Relaxed surfaces of SrNbO3 (Imma)

Miller indices refer to the conventional cell with roughly a = 5.7 Å, b = 8.0 Å, c = 5.7 Å. A slab's termination, or an adsorbate's site, needn't be the most stable one. Unless it was free, the lattice is the bulk crystal's, which may come from another functional.

A (101) slab (6 Nb, 18 O and 6 Sr atoms), relaxed in r2SCAN with the first 10 atoms held:
30
Lattice="5.6962 0 0 0.0244 5.6962 0 0 0 25.6688" pbc="T T F"
Sr 4.272 1.418 11.736
O 1.295 1.536 11.744
O 4.401 4.136 11.744
Sr 1.424 4.254 11.753
O 2.951 0.102 13.593
Nb 1.412 1.406 13.763
O 2.719 2.953 13.763
Nb 4.272 4.254 13.763
O 0.129 5.554 13.763
O 5.569 2.71 13.932
O 1.626 1.206 7.754
O 4.074 4.469 7.754
Sr 4.198 1.344 7.873
Sr 1.545 4.375 7.874
O 0.119 2.955 9.516
O 5.579 0.109 9.731
Nb 1.423 1.425 9.707
O 2.969 2.73 9.731
Nb 4.292 4.265 9.707
O 2.757 5.581 9.959
O 1.508 1.312 15.773
O 4.179 4.35 15.773
Sr 4.255 1.401 15.905
Sr 1.403 4.233 15.894
O 5.681 2.821 17.649
Nb 1.418 1.386 17.696
O 2.834 2.827 17.731
Nb 4.252 4.26 17.696
O 5.699 5.67 17.731
O 2.85 5.674 17.839

A (010) slab (6 Nb, 18 O and 6 Sr atoms), relaxed in r2SCAN with the first 10 atoms held:
30
Lattice="5.6962 0 0 0 5.7205 0 0 0 25.6223" pbc="T T F"
O 1.424 4.29 11.719
O 4.272 4.29 11.719
Nb 2.848 0 11.894
Nb 0 2.86 11.894
O 1.424 1.43 12.068
O 4.272 1.43 12.068
Sr 0 0.011 13.903
Sr 2.848 2.849 13.903
O 0 3.101 13.903
O 2.848 5.48 13.903
O 1.424 1.43 7.838
O 4.272 1.43 7.838
Nb 2.848 0.028 7.969
Nb 0 2.832 7.969
O 1.424 4.29 8.02
O 4.272 4.29 8.02
Sr 2.848 2.882 9.76
Sr 0 5.698 9.76
O 2.848 0.187 9.889
O 0 2.673 9.889
O 1.424 1.43 15.726
O 4.272 1.43 15.726
Nb 0 2.87 15.936
Nb 2.848 5.711 15.936
O 1.424 4.29 16.094
O 4.272 4.29 16.094
Sr 0 0.1 17.747
Sr 2.848 2.76 17.747
O 2.848 0.287 17.882
O 0 2.573 17.882

A (130) slab (20 Nb, 60 O and 20 Sr atoms), relaxed in r2SCAN with the first 32 atoms held:
100
Lattice="9.8662 0 0 -3.3168 10.9497 0 0 0 27.523" pbc="T T F"
Nb 2.467 0.747 11.943
Nb 0.808 6.222 11.943
O -0.082 4.458 12.391
O -1.74 9.933 12.391
Sr 5.748 1.753 12.549
O 4.853 4.71 12.549
Sr 4.09 7.228 12.549
O 3.194 10.185 12.549
O 0.89 1.764 12.707
O -0.769 7.239 12.707
Nb -0.829 2.737 13.155
Nb -2.488 8.212 13.155
O 7.318 3.711 13.604
O 5.66 9.186 13.604
O 3.355 0.765 13.762
Sr 2.459 3.722 13.762
O 1.697 6.24 13.762
Sr 0.801 9.196 13.762
O 8.289 1.017 13.919
O 6.631 6.492 13.919
Nb 5.741 4.728 14.368
Nb 4.083 10.203 14.368
O 4.851 2.964 14.816
O 3.193 8.439 14.816
Sr 0.815 0.259 14.974
O -0.08 3.216 14.974
Sr -0.843 5.734 14.974
O -1.739 8.69 14.974
O 5.823 0.27 15.132
O 4.164 5.744 15.132
Nb 4.104 1.243 15.58
Nb 2.445 6.718 15.58
O 0.555 6.029 7.402
O 6.315 1.755 7.904
Sr 3.817 10.357 7.854
O 5.985 9.224 7.98
O -0.965 10.379 8.122
Nb -0.901 5.7 8.406
Nb -2.714 10.701 8.571
O 7.483 6.902 8.735
O 8.896 0.976 8.875
Sr 3.982 1.239 8.934
O 8.429 3.908 8.934
Sr 2.459 6.677 8.95
O 1.891 9.178 8.93
O 3.151 3.652 9.106
Nb 7.318 2.232 9.4
Nb 5.874 7.882 9.444
O 4.863 6.049 9.997
O -0.059 6.133 10.098
O 6.464 0.54 10.168
O 1.442 0.787 10.184
Sr 0.803 3.199 10.223
Sr -0.698 8.696 10.156
O 5.877 3.332 10.281
O 4.278 8.872 10.265
Nb 4.115 4.278 10.6
Nb 2.465 9.71 10.709
O 2.418 5.242 11.199
O 0.692 10.643 11.158
O 8.281 2.308 11.307
Sr 7.276 5.213 11.37
O 6.607 7.718 11.357
O 3.411 2.504 11.543
O 1.74 7.982 11.48
Sr 5.671 10.767 11.471
O 2.333 2.178 16.013
O 0.697 7.665 16.004
Sr 5.772 7.798 16.049
Sr 7.455 2.278 16.143
O 6.664 4.761 16.157
O 4.944 10.254 16.223
O 1.664 5.01 16.327
O 0.115 10.436 16.344
Nb -0.815 8.717 16.836
Nb 0.717 3.258 16.89
O -0.196 1.491 17.255
Sr 3.974 4.129 17.327
O -1.9 7.031 17.283
Sr 2.511 9.677 17.295
O 4.889 1.674 17.41
O 3.243 7.273 17.377
O -2.388 9.816 17.38
O -0.853 4.352 17.502
Nb 7.194 5.29 18.056
Nb 5.772 10.716 18.12
O 1.79 3.29 18.441
O 7.236 0.543 18.587
Sr 1.041 6.062 18.573
O 0.001 8.587 18.591
O 5.176 8.793 18.622
Sr 2.377 0.944 18.713
O 6.412 3.579 18.762
Nb 4.571 6.902 18.961
Nb 5.819 1.769 19.109
O 3.32 5.671 19.474
O 6.367 6.335 19.54
Sr -2.327 8.477 19.629
O -3.031 10.871 19.651
O 4.431 1.269 20.138
